Relaxed structures from a DFT study of these cases:
- interstitial S in Ag (Fm-3m)
- S on Ag's site in Ag (Fm-3m)

They can include metastable forms and reference structures, such as a clean host or a free molecule. Learned potentials proposed many of the starting structures, and made any amorphous part.

A periodic cell (216 Ag and 1 S atoms), relaxed in r2SCAN:
217
Lattice="0 12.314 12.314 12.314 0 12.314 12.314 12.314 0" pbc="T T T"
S 2.052 2.052 2.052
Ag 6.223 4.172 2.052
Ag 4.172 6.223 2.052
Ag 8.226 6.174 2.052
Ag 6.174 8.226 2.052
Ag 10.245 8.193 2.052
Ag 8.193 10.245 2.052
Ag 12.246 10.195 2.052
Ag 10.195 12.246 2.052
Ag 4.124 4.124 4.124
Ag 8.23 4.114 4.114
Ag 6.172 6.172 4.121
Ag 4.114 8.23 4.114
Ag 8.209 8.209 4.114
Ag 12.304 8.189 4.114
Ag 10.246 10.246 4.121
Ag 8.189 12.304 4.114
Ag 12.294 12.294 4.124
Ag 6.223 2.052 4.172
Ag 2.052 6.223 4.172
Ag 14.366 10.195 4.172
Ag 10.195 14.366 4.172
Ag 14.366 14.366 4.478
Ag 4.172 2.052 6.223
Ag 8.226 2.052 6.174
Ag 6.172 4.121 6.172
Ag 2.052 4.172 6.223
Ag 4.121 6.172 6.172
Ag 8.214 6.162 6.162
Ag 2.052 8.226 6.174
Ag 6.162 8.214 6.162
Ag 10.257 8.204 6.162
Ag 14.366 8.193 6.174
Ag 12.298 10.246 6.172
Ag 8.204 10.257 6.162
Ag 14.366 12.246 6.223
Ag 10.246 12.298 6.172
Ag 8.193 14.366 6.174
Ag 12.246 14.366 6.223
Ag 6.174 2.052 8.226
Ag 10.245 2.052 8.193
Ag 4.114 4.114 8.23
Ag 8.209 4.114 8.209
Ag 12.304 4.114 8.189
Ag 2.052 6.174 8.226
Ag 6.162 6.162 8.214
Ag 10.257 6.162 8.204
Ag 14.366 6.174 8.193
Ag 4.114 8.209 8.209
Ag 8.209 8.209 8.209
Ag 12.305 8.209 8.209
Ag 2.052 10.245 8.193
Ag 14.366 10.245 8.226
Ag 6.162 10.257 8.204
Ag 10.257 10.257 8.214
Ag 4.114 12.304 8.189
Ag 8.209 12.305 8.209
Ag 12.304 12.304 8.23
Ag 16.428 12.304 8.23
Ag 6.174 14.366 8.193
Ag 10.245 14.366 8.226
Ag 14.366 14.366 8.207
Ag 12.304 16.428 8.23
Ag 8.193 2.052 10.245
Ag 12.246 2.052 10.195
Ag 10.246 4.121 10.246
Ag 14.366 4.172 10.195
Ag 12.298 6.172 10.246
Ag 2.052 8.193 10.245
Ag 14.366 8.226 10.245
Ag 4.121 10.246 10.246
Ag 2.052 12.246 10.195
Ag 6.172 12.298 10.246
Ag 4.172 14.366 10.195
Ag 8.226 14.366 10.245
Ag 8.204 6.162 10.257
Ag 6.162 8.204 10.257
Ag 10.257 8.214 10.257
Ag 8.214 10.257 10.257
Ag 12.311 10.264 10.264
Ag 16.421 10.264 10.264
Ag 10.264 12.311 10.264
Ag 14.366 12.315 10.262
Ag 18.468 12.311 10.264
Ag 12.315 14.366 10.262
Ag 16.418 14.366 10.262
Ag 10.264 16.421 10.264
Ag 14.366 16.418 10.262
Ag 18.468 16.421 10.264
Ag 12.311 18.468 10.264
Ag 16.421 18.468 10.264
Ag 10.195 2.052 12.246
Ag 14.366 6.223 12.246
Ag 2.052 10.195 12.246
Ag 6.223 14.366 12.246
Ag 8.189 4.114 12.304
Ag 12.294 4.124 12.294
Ag 10.246 6.172 12.298
Ag 4.114 8.189 12.304
Ag 8.209 8.209 12.305
Ag 12.304 8.23 12.304
Ag 16.428 8.23 12.304
Ag 6.172 10.246 12.298
Ag 10.264 10.264 12.311
Ag 14.366 10.262 12.315
Ag 18.468 10.264 12.311
Ag 4.124 12.294 12.294
Ag 8.23 12.304 12.304
Ag 12.316 12.316 12.316
Ag 16.417 12.316 12.316
Ag 20.503 12.304 12.304
Ag 10.262 14.366 12.315
Ag 14.366 14.366 12.315
Ag 18.47 14.366 12.315
Ag 8.23 16.428 12.304
Ag 12.316 16.417 12.316
Ag 16.417 16.417 12.316
Ag 10.264 18.468 12.311
Ag 14.366 18.47 12.315
Ag 18.468 18.468 12.311
Ag 12.304 20.503 12.304
Ag 10.195 4.172 14.366
Ag 14.366 4.478 14.366
Ag 8.193 6.174 14.366
Ag 12.246 6.223 14.366
Ag 6.174 8.193 14.366
Ag 10.245 8.226 14.366
Ag 14.366 8.207 14.366
Ag 4.172 10.195 14.366
Ag 8.226 10.245 14.366
Ag 12.315 10.262 14.366
Ag 16.418 10.262 14.366
Ag 6.223 12.246 14.366
Ag 10.262 12.315 14.366
Ag 14.366 12.315 14.366
Ag 18.47 12.315 14.366
Ag 4.478 14.366 14.366
Ag 8.207 14.366 14.366
Ag 12.315 14.366 14.366
Ag 16.417 14.366 14.366
Ag 20.526 14.366 14.366
Ag 24.255 14.366 14.366
Ag 10.262 16.418 14.366
Ag 14.366 16.417 14.366
Ag 18.47 16.418 14.366
Ag 12.315 18.47 14.366
Ag 16.418 18.47 14.366
Ag 14.366 20.526 14.366
Ag 14.366 24.255 14.366
Ag 12.304 8.23 16.428
Ag 10.264 10.264 16.421
Ag 14.366 10.262 16.418
Ag 18.468 10.264 16.421
Ag 8.23 12.304 16.428
Ag 12.316 12.316 16.417
Ag 16.417 12.316 16.417
Ag 10.262 14.366 16.418
Ag 14.366 14.366 16.417
Ag 18.47 14.366 16.418
Ag 12.316 16.417 16.417
Ag 16.417 16.417 16.417
Ag 20.503 16.428 16.428
Ag 24.608 16.438 16.438
Ag 10.264 18.468 16.421
Ag 14.366 18.47 16.418
Ag 18.468 18.468 16.421
Ag 22.56 18.486 16.435
Ag 16.428 20.503 16.428
Ag 20.523 20.523 16.428
Ag 18.486 22.56 16.435
Ag 16.438 24.608 16.438
Ag 12.311 10.264 18.468
Ag 16.421 10.264 18.468
Ag 10.264 12.311 18.468
Ag 14.366 12.315 18.47
Ag 18.468 12.311 18.468
Ag 12.315 14.366 18.47
Ag 16.418 14.366 18.47
Ag 10.264 16.421 18.468
Ag 14.366 16.418 18.47
Ag 18.468 16.421 18.468
Ag 22.56 16.435 18.486
Ag 12.311 18.468 18.468
Ag 16.421 18.468 18.468
Ag 20.518 18.476 18.476
Ag 24.612 18.486 18.486
Ag 18.476 20.518 18.476
Ag 22.571 20.528 18.476
Ag 16.435 22.56 18.486
Ag 20.528 22.571 18.476
Ag 18.486 24.612 18.486
Ag 12.304 12.304 20.503
Ag 14.366 14.366 20.526
Ag 16.428 16.428 20.503
Ag 20.523 16.428 20.523
Ag 18.476 18.476 20.518
Ag 22.571 18.476 20.528
Ag 16.428 20.523 20.523
Ag 20.523 20.523 20.523
Ag 24.619 20.523 20.523
Ag 18.476 22.571 20.528
Ag 22.571 22.571 20.518
Ag 20.523 24.619 20.523
Ag 18.486 16.435 22.56
Ag 16.435 18.486 22.56
Ag 20.528 18.476 22.571
Ag 18.476 20.528 22.571
Ag 22.571 20.518 22.571
Ag 20.518 22.571 22.571
Ag 24.612 22.56 22.56
Ag 22.56 24.612 22.56
Ag 14.366 14.366 24.255
Ag 16.438 16.438 24.608
Ag 18.486 18.486 24.612
Ag 20.523 20.523 24.619
Ag 22.56 22.56 24.612
Ag 24.608 24.608 24.608

A periodic cell (215 Ag and 1 S atoms), relaxed in r2SCAN:
216
Lattice="0 12.314 12.314 12.314 0 12.314 12.314 12.314 0" pbc="T T T"
S 0 0 0
Ag 2.064 2.064 0
Ag 4.106 4.106 0
Ag 6.157 6.157 0
Ag 8.208 8.208 0
Ag 10.25 10.25 0
Ag 2.064 0 2.064
Ag 0 2.064 2.064
Ag 6.157 4.105 2.053
Ag 4.105 6.157 2.053
Ag 8.209 6.157 2.053
Ag 6.157 8.209 2.053
Ag 12.314 10.25 2.064
Ag 10.25 12.314 2.064
Ag 4.106 0 4.106
Ag 6.157 2.053 4.105
Ag 0 4.106 4.106
Ag 4.105 4.105 4.105
Ag 8.208 4.106 4.106
Ag 2.053 6.157 4.105
Ag 6.157 6.157 4.104
Ag 10.261 6.157 4.105
Ag 4.106 8.208 4.106
Ag 8.209 8.209 4.105
Ag 12.314 8.208 4.106
Ag 6.157 10.261 4.105
Ag 10.263 10.263 4.105
Ag 14.365 10.263 4.105
Ag 8.208 12.314 4.106
Ag 12.314 12.314 4.122
Ag 10.263 14.365 4.105
Ag 14.365 14.365 4.105
Ag 6.157 0 6.157
Ag 4.105 2.053 6.157
Ag 8.209 2.053 6.157
Ag 2.053 4.105 6.157
Ag 6.157 4.104 6.157
Ag 10.261 4.105 6.157
Ag 0 6.157 6.157
Ag 4.104 6.157 6.157
Ag 8.21 6.157 6.157
Ag 12.314 6.157 6.157
Ag 2.053 8.209 6.157
Ag 6.157 8.21 6.157
Ag 10.261 8.209 6.157
Ag 14.367 8.209 6.157
Ag 4.105 10.261 6.157
Ag 8.209 10.261 6.157
Ag 12.314 10.259 6.164
Ag 16.419 10.261 6.157
Ag 6.157 12.314 6.157
Ag 10.259 12.314 6.164
Ag 14.369 12.314 6.164
Ag 8.209 14.367 6.157
Ag 12.314 14.369 6.164
Ag 10.261 16.419 6.157
Ag 8.208 0 8.208
Ag 6.157 2.053 8.209
Ag 4.106 4.106 8.208
Ag 8.209 4.105 8.209
Ag 12.314 4.106 8.208
Ag 2.053 6.157 8.209
Ag 6.157 6.157 8.21
Ag 10.261 6.157 8.209
Ag 14.367 6.157 8.209
Ag 0 8.208 8.208
Ag 4.105 8.209 8.209
Ag 8.208 8.208 8.208
Ag 12.314 8.209 8.209
Ag 6.157 10.261 8.209
Ag 10.26 10.26 8.21
Ag 14.368 10.26 8.21
Ag 18.471 10.261 8.209
Ag 4.106 12.314 8.208
Ag 8.209 12.314 8.209
Ag 12.314 12.314 8.212
Ag 16.419 12.314 8.209
Ag 6.157 14.367 8.209
Ag 10.26 14.368 8.21
Ag 14.368 14.368 8.21
Ag 12.314 16.419 8.209
Ag 10.261 18.471 8.209
Ag 10.25 0 10.25
Ag 12.314 2.064 10.25
Ag 0 10.25 10.25
Ag 2.064 12.314 10.25
Ag 6.157 4.105 10.261
Ag 10.263 4.105 10.263
Ag 14.365 4.105 10.263
Ag 4.105 6.157 10.261
Ag 8.209 6.157 10.261
Ag 12.314 6.164 10.259
Ag 16.419 6.157 10.261
Ag 6.157 8.209 10.261
Ag 10.26 8.21 10.26
Ag 14.368 8.21 10.26
Ag 18.471 8.209 10.261
Ag 4.105 10.263 10.263
Ag 8.21 10.26 10.26
Ag 12.314 10.262 10.262
Ag 16.418 10.26 10.26
Ag 20.523 10.263 10.263
Ag 6.164 12.314 10.259
Ag 10.262 12.314 10.262
Ag 14.366 12.314 10.262
Ag 18.464 12.314 10.259
Ag 4.105 14.365 10.263
Ag 8.21 14.368 10.26
Ag 12.314 14.366 10.262
Ag 16.418 14.368 10.26
Ag 20.523 14.365 10.263
Ag 6.157 16.419 10.261
Ag 10.26 16.418 10.26
Ag 14.368 16.418 10.26
Ag 8.209 18.471 10.261
Ag 12.314 18.464 10.259
Ag 10.263 20.523 10.263
Ag 14.365 20.523 10.263
Ag 10.25 2.064 12.314
Ag 8.208 4.106 12.314
Ag 12.314 4.122 12.314
Ag 6.157 6.157 12.314
Ag 10.259 6.164 12.314
Ag 14.369 6.164 12.314
Ag 4.106 8.208 12.314
Ag 8.209 8.209 12.314
Ag 12.314 8.212 12.314
Ag 16.419 8.209 12.314
Ag 2.064 10.25 12.314
Ag 6.164 10.259 12.314
Ag 10.262 10.262 12.314
Ag 14.366 10.262 12.314
Ag 18.464 10.259 12.314
Ag 4.122 12.314 12.314
Ag 8.212 12.314 12.314
Ag 12.314 12.314 12.314
Ag 16.416 12.314 12.314
Ag 20.506 12.314 12.314
Ag 6.164 14.369 12.314
Ag 10.262 14.366 12.314
Ag 14.366 14.366 12.314
Ag 18.464 14.369 12.314
Ag 8.209 16.419 12.314
Ag 12.314 16.416 12.314
Ag 16.419 16.419 12.314
Ag 10.259 18.464 12.314
Ag 14.369 18.464 12.314
Ag 12.314 20.506 12.314
Ag 10.263 4.105 14.365
Ag 14.365 4.105 14.365
Ag 8.209 6.157 14.367
Ag 12.314 6.164 14.369
Ag 6.157 8.209 14.367
Ag 10.26 8.21 14.368
Ag 14.368 8.21 14.368
Ag 4.105 10.263 14.365
Ag 8.21 10.26 14.368
Ag 12.314 10.262 14.366
Ag 16.418 10.26 14.368
Ag 20.523 10.263 14.365
Ag 6.164 12.314 14.369
Ag 10.262 12.314 14.366
Ag 14.366 12.314 14.366
Ag 18.464 12.314 14.369
Ag 4.105 14.365 14.365
Ag 8.21 14.368 14.368
Ag 12.314 14.366 14.366
Ag 16.418 14.368 14.368
Ag 20.523 14.365 14.365
Ag 10.26 16.418 14.368
Ag 14.368 16.418 14.368
Ag 18.471 16.419 14.367
Ag 12.314 18.464 14.369
Ag 16.419 18.471 14.367
Ag 10.263 20.523 14.365
Ag 14.365 20.523 14.365
Ag 10.261 6.157 16.419
Ag 12.314 8.209 16.419
Ag 6.157 10.261 16.419
Ag 10.26 10.26 16.418
Ag 14.368 10.26 16.418
Ag 8.209 12.314 16.419
Ag 12.314 12.314 16.416
Ag 16.419 12.314 16.419
Ag 10.26 14.368 16.418
Ag 14.368 14.368 16.418
Ag 18.471 14.367 16.419
Ag 12.314 16.419 16.419
Ag 16.42 16.42 16.42
Ag 20.523 16.419 16.419
Ag 14.367 18.471 16.419
Ag 18.471 18.471 16.418
Ag 16.419 20.523 16.419
Ag 20.522 20.522 16.42
Ag 10.261 8.209 18.471
Ag 8.209 10.261 18.471
Ag 12.314 10.259 18.464
Ag 10.259 12.314 18.464
Ag 14.369 12.314 18.464
Ag 12.314 14.369 18.464
Ag 16.419 14.367 18.471
Ag 14.367 16.419 18.471
Ag 18.471 16.418 18.471
Ag 16.418 18.471 18.471
Ag 20.524 18.471 18.471
Ag 18.471 20.524 18.471
Ag 10.263 10.263 20.523
Ag 14.365 10.263 20.523
Ag 12.314 12.314 20.506
Ag 10.263 14.365 20.523
Ag 14.365 14.365 20.523
Ag 16.419 16.419 20.523
Ag 20.522 16.42 20.522
Ag 18.471 18.471 20.524
Ag 16.42 20.522 20.522
Ag 20.523 20.523 20.523
